Relaxed point defects in PbSi7N10 (Pc)

Each is one defect in a periodic cell, named by the atoms that it adds and removes. Nearby atoms may have rearranged, and its site needn't be the most stable one. Unless it was free, the lattice is the bulk crystal's, which may come from another functional.

N in place of one Si atom (N41Pb4Si27, charge -3), loosely relaxed in r2SCAN:
72
Lattice="6.8681 -6.7202 -0.0052 6.8681 6.7202 -0.0052 -2.6372 0 9.2929" pbc="T T T"
Si 5.61 -2.754 0.181
Si 5.641 4.092 0.181
Pb 0.328 0.406 0.376
N 9.712 3.073 0.637
N 9.665 -3.743 0.712
N 5.082 -1.228 0.655
N 12.057 -1.073 0.654
Si 10.641 -0.18 0.716
Si 3.696 -0.217 0.814
N 2.188 -0.947 0.929
Si 8.479 4.232 0.899
Si 8.454 -2.558 0.984
N 9.126 -1 1.146
N 5.458 -3.943 1.507
N 5.489 2.941 1.462
Si 3.793 -4.174 1.973
Si 3.884 2.476 1.982
N 4.146 0.82 2.074
N 10.41 0.87 2.108
N 7.434 1.001 2.332
N 7.773 3.839 2.448
N 7.774 -2.931 2.54
Si 8.865 0.113 2.474
Si 6.691 2.509 2.628
Si 6.616 -4.209 2.791
N 0.344 0.863 2.77
N 1.691 0.684 3.292
N 3.454 -3.309 3.429
N 3.498 3.343 3.429
Si 1.954 -2.425 3.71
Si 8.899 -2.534 3.793
Pb 5.053 -0.309 3.829
N 9.067 -0.813 3.929
N 1.995 -0.726 3.881
N 5.988 2.544 4.285
N 5.936 -3.961 4.388
Pb 5.596 6.317 4.484
Si 4.298 2.662 4.824
Si 4.258 -3.98 4.854
Si 2.242 0.336 5.193
N 3.75 1.125 5.227
N 10.687 1.134 5.185
N 8.393 -3.151 5.317
N 8.368 3.632 5.252
Si 9.314 0.173 5.364
Si 7.142 2.474 5.583
Si 7.064 -4.171 5.665
N 7.817 0.942 5.788
N 0.73 0.952 5.828
N 4.131 3.839 6.123
N 4.105 -2.823 6.158
Si 2.463 -2.488 6.585
Si 2.5 4.156 6.621
N 9.136 -0.892 6.727
N 2.216 -0.816 6.682
N -0.728 -1.08 6.987
Si 7.555 -0.175 7.122
N 6.447 2.823 7.137
N 6.412 -3.867 7.222
N 6.181 -1.075 7.172
Si 0.669 -0.171 7.16
Si 5.368 4.188 7.302
Si 5.352 -2.487 7.35
N 2.134 -3.347 8.059
N 2.11 3.412 8.12
Si 7.568 2.464 8.401
Si 0.689 2.464 8.459
N 0.939 0.767 8.607
N 7.765 0.77 8.576
N 4.663 4.084 8.925
N 4.65 -2.616 9.001
Pb 3.991 0.379 9.248

N in place of one Si atom (N41Pb4Si27, charge +2, atomic moments summing to 0.7 μB), loosely relaxed in r2SCAN:
72
Lattice="6.8681 -6.7202 -0.0052 6.8681 6.7202 -0.0052 -2.6372 0 9.2929" pbc="T T T"
Si 5.614 -2.764 0.221
Si 5.627 4.126 0.185
N 11.941 -1.05 0.567
N 9.691 -3.666 0.711
N 5.084 -1.229 0.697
N 9.738 3.26 0.677
Si 10.536 -0.155 0.757
Si 3.813 -0.145 0.859
Si 8.436 -2.537 0.986
Si 8.442 4.338 1.026
N 8.994 -0.929 1.152
N 5.494 -4.033 1.495
N 2.194 -0.758 1.459
N 5.481 3.026 1.532
Si 3.809 -4.153 1.989
Si 3.873 2.661 2.015
N 10.316 0.918 2.116
N 4.156 0.967 2.14
N 7.772 -2.966 2.547
Si 8.781 0.173 2.51
N 0.886 0.907 2.507
N 7.348 1.047 2.498
N 7.782 3.894 2.542
N 1.638 -0.087 2.627
Si 6.689 -4.278 2.732
Si 6.679 2.579 2.709
N 3.519 -3.335 3.475
N 3.456 3.395 3.485
Si 2.036 -2.52 3.784
Si 8.849 -2.5 3.824
N 2.062 -0.692 3.81
N 8.976 -0.788 3.945
Pb 5.555 -0.207 3.864
N 5.988 -4.289 4.337
N 5.974 2.648 4.341
Pb 5.463 6.23 4.719
Si 4.301 -4.081 4.862
Si 4.297 2.708 4.854
N 3.811 1.126 5.189
N 8.346 -3.107 5.345
N 10.631 1.083 5.331
N 8.394 3.624 5.302
Si 2.424 0.249 5.364
Si 9.207 0.177 5.367
Si 7.111 2.514 5.633
Si 7.125 -4.254 5.663
N 0.904 0.915 5.833
N 7.704 0.931 5.804
N 4.177 -2.898 6.145
N 4.124 3.916 6.145
Si 2.546 -2.583 6.614
N 2.303 -0.888 6.714
Si 2.474 4.152 6.652
N 9.093 -0.863 6.797
N -0.739 -1.013 7.016
N 6.454 -3.926 7.216
Si 0.728 -0.178 7.187
Si 7.474 -0.141 7.172
N 6.428 2.88 7.19
N 6.108 -1.063 7.276
Si 5.382 -2.568 7.359
Si 5.36 4.228 7.351
N 2.175 -3.391 8.089
N 2.17 3.352 8.136
Pb 10.603 0.414 8.453
Si 0.717 2.448 8.487
Si 7.542 2.549 8.452
N 7.746 0.834 8.609
N 0.914 0.725 8.66
Pb 4.312 0.148 8.839
N 4.642 -2.626 8.998
N 4.687 4.281 8.995

N in place of one Si atom (N41Pb4Si27, charge -2, atomic moments summing to 0.7 μB), loosely relaxed in r2SCAN:
72
Lattice="6.8681 -6.7202 -0.0052 6.8681 6.7202 -0.0052 -2.6372 0 9.2929" pbc="T T T"
Si 5.606 -2.748 0.192
Pb 0.318 0.339 0.236
Si 5.627 4.091 0.176
N 12.028 -1.073 0.633
N 9.7 3.077 0.64
N 9.676 -3.724 0.701
N 5.122 -1.203 0.675
Si 10.622 -0.169 0.718
Si 3.722 -0.201 0.82
N 2.211 -0.94 0.915
Si 8.484 4.249 0.9
Si 8.454 -2.559 0.977
N 9.082 -0.976 1.138
N 5.449 -3.952 1.499
N 5.484 2.944 1.46
Si 3.781 -4.165 1.976
Si 3.885 2.494 1.981
N 4.047 0.831 2.126
N 10.389 0.879 2.114
N 7.412 1.013 2.365
N 7.772 3.869 2.449
N 7.768 -2.94 2.532
Si 8.848 0.127 2.485
N 0.386 0.834 2.647
Si 6.689 2.539 2.621
Si 6.623 -4.224 2.75
N 1.576 0.649 3.297
N 3.456 -3.277 3.433
N 3.491 3.355 3.431
Si 1.942 -2.396 3.717
Si 8.887 -2.532 3.788
Pb 5.231 -0.244 3.751
N 9.043 -0.811 3.929
N 1.925 -0.651 3.909
N 5.984 2.574 4.28
N 5.947 -4.088 4.365
Pb 5.527 6.289 4.624
Si 4.257 -4.001 4.842
Si 4.297 2.677 4.82
N 3.798 1.126 5.245
N 10.643 1.131 5.205
N 8.382 -3.145 5.309
Si 2.364 0.269 5.34
N 8.366 3.647 5.256
Si 9.267 0.175 5.365
Si 7.129 2.49 5.582
Si 7.092 -4.207 5.655
N 7.771 0.943 5.788
N 0.833 0.947 5.852
N 4.122 -2.849 6.149
N 4.132 3.883 6.106
Si 2.485 -2.536 6.595
Si 2.486 4.166 6.615
N 2.255 -0.855 6.729
N 9.103 -0.887 6.729
N -0.729 -1.051 6.983
Si 7.526 -0.172 7.132
N 6.44 2.847 7.139
N 6.422 -3.892 7.206
N 6.151 -1.077 7.214
Si 0.692 -0.167 7.185
Si 5.359 -2.52 7.347
Si 5.361 4.203 7.306
N 2.131 -3.351 8.072
N 2.122 3.402 8.106
Si 7.556 2.471 8.407
Si 0.704 2.462 8.453
N 0.951 0.768 8.617
N 7.737 0.779 8.578
N 4.658 4.128 8.926
N 4.646 -2.63 8.995
Pb 4.165 0.271 9.148

N in place of one Pb atom (N41Pb3Si28, charge +1), loosely relaxed in r2SCAN:
72
Lattice="6.8681 -6.7202 -0.0052 6.8681 6.7202 -0.0052 -2.6372 0 9.2929" pbc="T T T"
Si 5.609 -2.631 0.152
Si 5.711 4.045 0.182
N 9.699 -3.593 0.623
N 5.194 -1.05 0.617
N 9.659 3.086 0.62
Si 3.787 -0.144 0.7
Si 10.621 -0.011 0.79
Si 8.454 -2.504 0.931
N 12.293 -0.803 0.909
Si 8.451 4.236 0.928
N 2.338 -0.994 1.088
N 9.179 -0.955 1.163
N 5.375 -3.82 1.431
N 6.597 6.317 1.379
N 5.436 2.923 1.478
Si 3.752 -4.087 1.961
Si 3.791 2.607 1.954
N 0.193 0.689 2.063
N 3.47 0.938 2.072
N 10.393 0.954 2.171
N 7.416 1.041 2.299
Si 1.993 0.053 2.37
N 7.787 -3.031 2.477
Si 8.833 0.172 2.497
N 7.768 3.872 2.487
Si 6.523 -4.21 2.603
Si 6.685 2.524 2.653
N 3.464 -3.301 3.449
N 3.478 3.403 3.434
Si 1.98 -2.469 3.773
Si 8.852 -2.519 3.772
N 8.974 -0.798 3.92
N 2.102 -0.735 3.887
N 5.967 -4.203 4.266
N 5.978 2.596 4.29
Pb 5.569 -0.373 4.64
Si 4.268 -4.056 4.811
Si 4.301 2.701 4.807
Pb 5.472 6.236 4.793
N 3.802 1.141 5.247
N 10.62 1.113 5.239
N 8.38 -3.132 5.298
Si 2.416 0.204 5.335
N 8.368 3.618 5.287
Si 9.238 0.183 5.355
Si 7.111 -4.234 5.589
Si 7.11 2.509 5.597
N 0.874 0.924 5.749
N 7.698 0.92 5.756
N 4.147 -2.848 6.093
N 4.143 3.92 6.099
Si 2.504 -2.543 6.584
Si 2.494 4.204 6.597
N 2.291 -0.859 6.712
N 9.095 -0.862 6.732
N -0.681 -1.065 6.989
N 6.108 -1.026 7.02
N 6.449 -3.865 7.142
Si 0.722 -0.15 7.128
Si 7.543 -0.159 7.139
N 6.425 2.827 7.155
Si 5.358 -2.522 7.302
Si 5.379 4.212 7.317
N 2.126 -3.292 8.074
N 2.116 3.527 8.14
Si 0.696 2.518 8.416
Si 7.571 2.506 8.407
N 0.973 0.82 8.549
N 7.778 0.78 8.584
N 4.661 -2.524 8.948
N 4.678 4.133 8.936
Pb 4.239 0.365 9.098

N in place of one Pb atom (N41Pb3Si28, charge -1), loosely relaxed in r2SCAN:
72
Lattice="6.8681 -6.7202 -0.0052 6.8681 6.7202 -0.0052 -2.6372 0 9.2929" pbc="T T T"
Si 5.72 3.775 0.066
Si 5.62 -2.666 0.192
N 11.826 -1.367 0.447
N 9.726 -3.562 0.629
N 5.145 -1.087 0.627
N 12.489 -0.305 0.721
Si 3.733 -0.175 0.745
Si 10.659 -0.034 0.711
N 9.705 3.14 0.652
Si 8.473 -2.441 0.953
Si 8.447 4.263 0.957
N 9.103 -0.862 1.12
N 2.236 -0.929 1.175
N 5.467 -3.817 1.501
N 5.477 2.794 1.454
Si 3.811 2.563 1.949
Si 3.834 -4.106 1.972
N 3.575 0.9 2.106
N 10.422 0.941 2.131
N 7.455 1.032 2.376
N 7.773 -2.78 2.493
Si 1.99 0.192 2.5
Si 8.895 0.182 2.51
N 7.746 3.882 2.511
Si 6.703 -4.161 2.685
N 0.663 1.134 2.676
Si 6.702 2.503 2.678
N 3.504 3.389 3.415
N 3.46 -3.335 3.452
Si 2.006 -2.468 3.781
Si 8.899 -2.474 3.757
N 2.223 -0.777 3.945
N 9.111 -0.773 3.941
N 5.956 -4.057 4.327
N 5.984 2.557 4.306
Pb 5.485 -0.408 4.606
Pb 5.661 6.41 4.574
Si 4.286 -4.012 4.837
Si 4.302 2.691 4.81
N 8.403 -3.132 5.262
N 3.781 1.142 5.264
N 10.696 1.136 5.274
N 8.376 3.621 5.296
Si 2.397 0.195 5.368
Si 9.327 0.175 5.391
Si 7.115 -4.202 5.588
Si 7.138 2.493 5.601
N 7.773 0.922 5.749
N 0.841 0.927 5.777
N 4.123 -2.805 6.118
N 4.147 3.893 6.09
Si 2.483 -2.529 6.613
Si 2.507 4.145 6.574
N 2.252 -0.851 6.757
N 9.093 -0.91 6.754
N -0.704 -1.069 6.956
N 6.114 -1.024 6.965
Si 7.545 -0.153 7.114
N 6.443 2.841 7.141
N 6.447 -3.837 7.151
Si 0.676 -0.161 7.152
Si 5.354 -2.496 7.31
Si 5.379 4.215 7.284
N 2.18 3.247 8.014
N 2.14 -3.313 8.093
Si 0.658 2.464 8.42
Si 7.558 2.519 8.418
N 7.707 0.807 8.541
N 0.86 0.773 8.59
N 4.693 4.082 8.932
N 4.671 -2.494 8.958
Pb 4.272 0.356 9.247

N in place of one Pb atom (N41Pb3Si28, charge -3), loosely relaxed in r2SCAN:
72
Lattice="6.8681 -6.7202 -0.0052 6.8681 6.7202 -0.0052 -2.6372 0 9.2929" pbc="T T T"
Pb 6.901 0.406 0.021
Si 5.634 3.845 0.082
Si 5.621 -2.639 0.194
N 11.685 -1.494 0.478
N 9.695 -3.584 0.624
N 5.127 -1.072 0.645
N 9.696 3.168 0.649
Si 3.703 -0.169 0.737
Si 10.796 -0.068 0.742
Si 8.49 -2.408 0.941
Si 8.408 4.275 0.939
N 9.098 -0.828 1.106
N 12.522 -0.311 1.085
N 2.207 -0.922 1.201
N 5.475 2.721 1.439
N 5.458 -3.781 1.516
Si 3.813 2.571 1.938
Si 3.812 -4.065 1.979
N 3.54 0.91 2.108
N 10.398 0.994 2.148
N 7.456 1.032 2.386
N 7.795 -2.768 2.49
Si 1.993 0.207 2.512
Si 8.907 0.191 2.497
N 7.72 3.889 2.52
Si 6.69 -4.09 2.701
N 0.64 1.165 2.697
Si 6.681 2.49 2.676
Pb 5.778 6.277 3.343
N 3.463 -3.265 3.449
N 3.506 3.379 3.42
Si 1.986 -2.455 3.795
Si 8.91 -2.466 3.769
N 9.116 -0.771 3.924
N 2.162 -0.756 3.956
N 5.955 -4.004 4.32
N 5.989 2.548 4.311
Pb 5.567 -0.416 4.695
Si 4.273 -4.003 4.837
Si 4.312 2.685 4.823
N 3.806 1.119 5.248
N 8.395 -3.133 5.261
N 10.603 1.224 5.256
N 8.367 3.617 5.309
Si 2.393 0.211 5.392
Si 9.354 0.179 5.378
Si 7.104 -4.226 5.59
Si 7.138 2.47 5.616
N 7.748 0.883 5.747
N 0.89 0.959 5.833
N 4.13 -2.767 6.116
N 4.152 3.846 6.119
Si 2.484 -2.517 6.618
Si 2.514 4.126 6.585
N 9.12 -0.921 6.729
N 2.269 -0.844 6.763
N 6.153 -1.025 7.015
N 6.422 -3.841 7.148
N -0.604 -1.178 7.207
Si 0.662 -0.175 7.154
Si 7.604 -0.161 7.162
N 6.432 2.775 7.156
Si 5.355 -2.488 7.32
Si 5.383 4.182 7.322
N 2.167 3.207 7.998
N 2.145 -3.3 8.102
Si 0.654 2.457 8.404
Si 7.568 2.51 8.429
N 0.861 0.777 8.6
N 7.789 0.815 8.572
N 4.667 -2.493 8.963
N 4.651 4.023 8.952

N in place of one Pb atom (N41Pb3Si28, charge -2, atomic moments summing to 0.7 μB), loosely relaxed in r2SCAN:
72
Lattice="6.8681 -6.7202 -0.0052 6.8681 6.7202 -0.0052 -2.6372 0 9.2929" pbc="T T T"
Pb 6.842 0.375 0.001
Si 5.678 3.766 0.061
Si 5.621 -2.62 0.185
N 11.784 -1.465 0.386
N 9.711 -3.568 0.617
N 5.086 -1.065 0.628
N 9.722 3.179 0.635
Si 3.655 -0.173 0.725
Si 10.747 -0.065 0.766
Si 8.502 -2.402 0.944
Si 8.411 4.242 0.942
N 9.177 -0.854 1.143
N 2.155 -0.928 1.18
N 12.351 -0.54 1.291
N 5.466 2.708 1.439
N 5.465 -3.763 1.502
Si 3.797 2.551 1.939
Si 3.823 -4.039 1.977
N 3.488 0.9 2.094
N 10.39 1.026 2.159
N 7.43 0.981 2.366
N 7.805 -2.757 2.489
Si 1.927 0.196 2.496
Si 8.908 0.194 2.508
N 7.736 3.835 2.51
Si 6.689 -4.074 2.689
N 0.583 1.16 2.694
Si 6.687 2.459 2.673
N 3.479 -3.233 3.446
N 3.521 3.376 3.416
Si 1.975 -2.462 3.783
Si 8.929 -2.462 3.764
Pb 5.677 6.509 3.792
N 2.095 -0.762 3.94
N 9.167 -0.766 3.932
N 5.963 -3.968 4.315
N 6.001 2.512 4.313
Pb 5.55 -0.411 4.686
Si 4.288 -3.959 4.829
Si 4.317 2.658 4.812
N 3.786 1.101 5.225
N 10.696 1.199 5.201
N 8.405 -3.118 5.257
N 8.384 3.606 5.302
Si 2.365 0.209 5.364
Si 9.397 0.182 5.385
Si 7.109 -4.193 5.587
Si 7.16 2.459 5.614
N 7.825 0.9 5.765
N 0.853 0.965 5.805
N 4.137 -2.74 6.115
N 4.162 3.818 6.107
Si 2.485 -2.501 6.61
Si 2.532 4.122 6.576
N 9.167 -0.92 6.738
N 2.241 -0.832 6.747
N 6.18 -0.998 7.014
N 6.424 -3.815 7.142
N -0.649 -1.166 7.097
Si 0.634 -0.17 7.134
Si 7.642 -0.154 7.161
N 6.459 2.767 7.155
Si 5.369 -2.452 7.319
Si 5.397 4.16 7.297
N 2.171 3.197 7.989
N 2.167 -3.295 8.089
Si 0.642 2.461 8.397
Si 7.599 2.511 8.427
N 0.812 0.776 8.584
N 7.847 0.815 8.587
N 4.678 3.981 8.933
N 4.675 -2.439 8.967

Si in place of one N atom (N39Pb4Si29, charge +1), relaxed in r2SCAN:
72
Lattice="6.8681 -6.7202 -0.0052 6.8681 6.7202 -0.0052 -2.6372 0 9.2929" pbc="T T T"
Si 5.623 -2.578 0.176
Si 5.635 4.086 0.22
N 5.266 -0.968 0.532
N 12.086 -1.051 0.619
N 9.672 -3.619 0.702
Si 10.682 -0.162 0.731
Si 3.825 -0.14 0.65
N 9.613 3.018 0.683
Si 8.447 -2.465 0.969
Si 8.45 4.228 0.977
N 2.402 -1.018 1.14
N 9.101 -0.892 1.102
N 5.355 -3.652 1.525
N 5.465 2.879 1.494
Si 3.773 -4.163 1.988
Si 3.832 2.567 1.985
N 3.688 0.874 2.084
N 10.504 0.865 2.128
N 7.495 1.083 2.376
N 7.749 -2.751 2.539
Si 2.276 -0.013 2.539
Si 8.904 0.181 2.478
N 7.747 3.928 2.547
Si 6.687 2.539 2.691
Si 6.511 -3.92 2.753
Si 0.093 0.572 2.753
N 3.389 -3.496 3.508
N 3.443 3.321 3.482
Si 2.008 -2.543 3.832
Si 8.88 -2.48 3.81
N 9.122 -0.766 3.932
N 2.468 -0.885 4.012
N 5.959 2.563 4.328
N 5.921 -3.89 4.408
Pb 5.168 5.938 4.385
Pb 5.469 -0.469 4.614
Si 4.26 -4.028 4.91
Si 4.284 2.636 4.864
N 8.367 -3.074 5.337
N 3.809 1.089 5.334
N 8.33 3.602 5.339
Si 2.418 0.163 5.41
Si 9.271 0.196 5.361
N 10.694 1.111 5.425
Si 7.101 -4.184 5.626
Si 7.098 2.47 5.623
N 0.832 0.927 5.662
N 7.731 0.892 5.765
N 4.076 -2.815 6.175
N 4.116 3.806 6.171
Si 2.431 -2.535 6.651
Si 2.495 4.139 6.651
N 2.132 -0.873 6.764
N 9.182 -0.862 6.774
N 6.146 -1.062 7.015
N -0.87 -1.015 7.036
Si 0.583 -0.131 7.078
N 6.411 -3.884 7.183
Si 7.547 -0.164 7.151
N 6.441 2.823 7.183
Si 5.339 -2.514 7.346
Si 5.346 4.149 7.349
N 2.109 -3.305 8.144
Pb 10.974 0.386 8.111
N 2.109 3.417 8.146
N 0.812 0.803 8.53
Si 0.66 2.513 8.464
Si 7.551 2.487 8.461
N 7.813 0.783 8.57
N 4.669 -2.586 8.977
N 4.667 4.14 8.976
Pb 4.347 0.521 9.255

Si in place of one N atom (N39Pb4Si29, charge +3), loosely relaxed in r2SCAN:
72
Lattice="6.8681 -6.7202 -0.0052 6.8681 6.7202 -0.0052 -2.6372 0 9.2929" pbc="T T T"
Si 5.625 -2.719 0.202
Si 5.616 4.057 0.223
Si 10.358 -0.189 0.536
N 9.689 -3.597 0.703
N 5.103 -1.179 0.691
N 9.705 3.159 0.683
N 11.823 -1.086 0.775
Si 3.754 -0.176 0.822
Si 8.397 -2.528 0.973
Si 8.437 4.315 1.015
N 8.914 -0.897 1.086
N 2.177 -0.829 1.202
N 5.511 -3.97 1.496
N 5.454 2.9 1.507
Si 3.838 -4.138 1.96
N 10.522 0.811 2.016
Si 3.826 2.592 2.019
Si 12.264 -0.042 2.085
N 3.631 0.911 2.189
N 7.486 1.117 2.371
N 7.759 -2.866 2.547
Si 8.814 0.143 2.492
Si 2.019 0.28 2.571
N 7.748 3.939 2.556
Si 6.76 -4.28 2.717
Si 6.686 2.57 2.698
N 3.453 -3.452 3.471
N 3.471 3.378 3.5
Si 2.019 -2.472 3.813
Si 8.872 -2.502 3.817
N 9.1 -0.774 3.916
N 2.204 -0.752 3.981
N 6.014 -4.239 4.329
N 5.965 2.616 4.33
Pb 5.498 -0.366 4.519
Si 4.337 -4.071 4.838
Si 4.294 2.685 4.876
Pb 5.586 5.995 4.853
N 8.357 -3.096 5.35
Si 9.263 0.181 5.35
N 8.375 3.624 5.321
Si 2.453 0.171 5.444
N 3.827 1.129 5.353
N 10.723 1.074 5.428
Si 7.145 -4.269 5.648
Si 7.112 2.523 5.612
N 7.724 0.929 5.711
N 0.91 0.892 5.852
N 4.148 -2.892 6.121
N 4.144 3.941 6.156
Si 2.513 -2.589 6.631
Si 2.483 4.198 6.643
N 2.287 -0.913 6.821
N 9.129 -0.826 6.772
N 6.144 -1.102 6.972
Si 7.495 -0.152 7.058
N 6.401 -3.964 7.211
N -0.762 -0.97 7.184
Si 0.769 -0.153 7.246
N 6.439 2.904 7.173
Si 5.36 -2.536 7.321
Si 5.335 4.201 7.417
Pb 4.35 -5.897 7.867
N 2.18 -3.425 8.103
N 2.106 3.468 8.142
Si 7.534 2.531 8.436
N 7.633 0.804 8.491
Si 0.705 2.499 8.492
N 0.984 0.804 8.663
N 4.649 -2.623 8.953
N 4.635 4.186 9.025
Pb 4.12 0.397 9.217

Si in place of one N atom (N39Pb4Si29, charge +5), loosely relaxed in r2SCAN:
72
Lattice="6.8681 -6.7202 -0.0052 6.8681 6.7202 -0.0052 -2.6372 0 9.2929" pbc="T T T"
Si 5.634 -2.572 0.147
Si 5.656 4.03 0.217
N 5.288 -0.98 0.571
Si 10.489 -0.203 0.58
Si 3.869 -0.125 0.63
N 9.71 -3.594 0.704
N 9.613 2.988 0.7
N 11.935 -1.122 0.823
Si 8.443 -2.5 0.947
Si 8.452 4.211 0.996
N 9.013 -0.886 1.099
N 2.417 -1.021 1.156
N 5.498 2.841 1.479
N 5.379 -3.643 1.552
Si 3.776 -4.168 1.982
Si 12.513 -0.007 2.017
N 10.706 0.795 2.046
Si 3.864 2.598 1.99
N 3.708 0.896 2.1
N 7.606 1.131 2.394
Si 8.916 0.14 2.514
N 7.723 3.953 2.55
N 7.823 -2.811 2.564
Si 2.522 -0.154 2.571
Si 6.708 2.53 2.703
Si 6.369 -3.506 2.864
N 3.374 -3.527 3.51
N 3.498 3.339 3.478
Si 1.964 -2.57 3.847
Si 8.96 -2.488 3.843
N 9.218 -0.773 3.938
N 2.287 -0.852 4.033
N 5.975 2.553 4.327
N 5.932 -4.004 4.39
Pb 5.549 -0.395 4.673
Pb 5.446 5.948 4.803
Si 4.247 -4.041 4.923
Si 4.31 2.651 4.859
N 8.382 -3.076 5.34
N 3.816 1.107 5.33
Si 9.288 0.18 5.377
N 8.322 3.612 5.361
Si 2.425 0.197 5.452
N 10.74 1.089 5.486
Si 7.142 -4.206 5.64
Si 7.098 2.472 5.631
N 0.839 0.913 5.72
N 7.738 0.891 5.726
N 4.156 3.911 6.122
N 4.084 -2.833 6.163
Si 2.508 4.184 6.646
Si 2.444 -2.537 6.657
N 2.193 -0.869 6.796
N 9.178 -0.842 6.792
N 6.139 -1.065 6.998
N -0.829 -0.982 7.063
Si 7.543 -0.175 7.095
Si 0.667 -0.119 7.135
N 6.404 -3.904 7.185
N 6.424 2.84 7.19
Si 5.342 -2.512 7.331
Si 5.343 4.166 7.385
Pb 4.324 -5.966 7.903
N 2.112 -3.323 8.149
N 2.128 3.453 8.141
N 7.76 0.776 8.514
Si 0.684 2.535 8.463
Si 7.539 2.492 8.451
N 0.842 0.828 8.561
N 4.672 -2.624 8.965
N 4.666 4.197 9.002
Pb 4.349 0.548 9.213

Si in place of one N atom (N39Pb4Si29, charge -1), loosely relaxed in r2SCAN:
72
Lattice="6.8681 -6.7202 -0.0052 6.8681 6.7202 -0.0052 -2.6372 0 9.2929" pbc="T T T"
Si 5.614 -2.582 0.192
Si 5.606 4.041 0.176
N 11.86 -1.17 0.512
N 5.341 -0.95 0.548
N 9.706 -3.591 0.686
Si 10.558 -0.182 0.684
Si 3.883 -0.148 0.709
N 9.552 2.982 0.679
Si 8.42 -2.499 0.967
Si 8.463 4.256 0.995
N 8.986 -0.881 1.084
N 2.535 -1.085 1.231
N 5.482 2.879 1.485
N 5.307 -3.614 1.554
Si 3.739 -4.169 1.983
Si 3.846 2.576 1.982
N 10.455 0.847 2.089
N 3.727 0.886 2.118
Si 0.127 0.602 2.305
N 7.48 1.101 2.391
N 7.738 -2.776 2.532
Si 8.865 0.17 2.5
Si 2.261 0.029 2.561
N 7.745 3.951 2.562
Si 6.522 -3.994 2.741
Si 6.692 2.561 2.697
N 3.371 -3.49 3.503
N 3.463 3.354 3.459
Si 2.016 -2.512 3.845
Si 8.872 -2.491 3.796
N 9.078 -0.784 3.929
N 2.491 -0.861 4.037
Pb 5.368 6.137 4.244
N 5.966 2.577 4.327
N 5.927 -3.896 4.407
Pb 5.436 -0.429 4.586
Si 4.261 -4.056 4.889
Si 4.294 2.693 4.859
N 8.394 -3.139 5.303
N 3.812 1.139 5.321
N 10.704 1.076 5.264
Si 2.432 0.191 5.43
Si 9.304 0.163 5.38
N 8.317 3.639 5.353
Si 7.105 -4.212 5.618
Si 7.099 2.483 5.631
N 0.869 0.928 5.753
N 7.752 0.916 5.762
N 4.065 -2.869 6.183
N 4.125 3.858 6.159
Si 2.491 4.125 6.626
Si 2.437 -2.522 6.662
N 9.074 -0.92 6.734
N 2.231 -0.846 6.801
N 6.085 -1.046 7.02
N -0.718 -1.07 7.064
Si 7.528 -0.18 7.115
Si 0.646 -0.145 7.133
N 6.445 -3.865 7.182
N 6.393 2.811 7.179
Si 5.33 -2.54 7.336
Si 5.362 4.216 7.33
N 2.171 3.304 8.095
N 2.057 -3.269 8.162
N 7.748 0.785 8.546
Si 0.681 2.488 8.456
Si 7.507 2.49 8.451
N 0.836 0.786 8.596
Pb 4.086 -6.36 8.834
N 4.655 -2.659 8.971
N 4.657 4.256 8.992
Pb 4.386 0.526 9.225

Si in place of one N atom (N39Pb4Si29, charge -3), loosely relaxed in r2SCAN:
72
Lattice="6.8681 -6.7202 -0.0052 6.8681 6.7202 -0.0052 -2.6372 0 9.2929" pbc="T T T"
Si 5.649 -2.8 0.115
Si 5.623 4.152 0.175
N 5.083 -1.269 0.355
N 12.024 -0.996 0.583
Si 3.804 -0.216 0.641
N 9.709 3.17 0.636
N 9.715 -3.653 0.706
Si 10.59 -0.154 0.742
Si 8.449 -2.532 0.98
Si 8.43 4.26 0.952
N 2.111 -0.848 1.079
N 9.117 -0.981 1.201
N 5.431 -3.889 1.479
N 5.504 3.15 1.549
Si 3.793 -4.124 1.968
Si 3.916 2.752 2.048
N 10.374 0.924 2.105
N 0.439 0.982 2.356
N 7.397 1.067 2.429
N 7.761 -2.896 2.536
Si 8.819 0.176 2.483
N 7.813 3.852 2.511
Si 1.909 0.147 2.557
Si 4.108 0.672 2.624
Si 6.642 -4.223 2.685
Si 6.653 2.576 2.696
N 3.483 -3.332 3.456
N 3.493 3.569 3.508
Si 1.993 -2.52 3.813
Si 8.838 -2.443 3.813
N 1.993 -0.841 3.997
N 8.983 -0.731 3.956
Pb 5.855 -0.554 4.24
N 5.966 -4.121 4.325
N 5.967 2.686 4.35
Pb 5.44 6.279 4.488
Si 4.298 -4.024 4.845
Si 4.257 2.703 4.843
N 8.35 -3.102 5.32
N 10.65 1.135 5.253
N 3.69 1.188 5.297
N 8.41 3.518 5.306
Si 2.387 0.174 5.371
Si 9.264 0.206 5.402
Si 7.107 -4.231 5.621
Si 7.094 2.487 5.629
N 0.848 0.92 5.745
N 7.73 0.929 5.821
N 4.139 -2.848 6.144
N 4.089 3.858 6.165
Si 2.493 -2.591 6.612
Si 2.462 4.171 6.636
N 2.179 -0.918 6.728
N 9.119 -0.864 6.766
N -0.795 -1.062 6.93
N 6.196 -1.135 7.136
Si 0.613 -0.176 7.075
N 6.432 -3.918 7.174
Si 7.527 -0.181 7.169
N 6.423 2.865 7.176
Si 5.327 4.204 7.309
Si 5.378 -2.549 7.351
N 2.177 -3.491 8.038
N 2.102 3.418 8.134
Si 7.538 2.476 8.423
N 0.757 0.749 8.515
Si 0.681 2.463 8.46
N 7.688 0.784 8.602
N 4.657 4.155 8.946
N 4.693 -2.751 8.982
Pb 3.939 0.466 9.142
Pb 4.338 -6.261 9.235
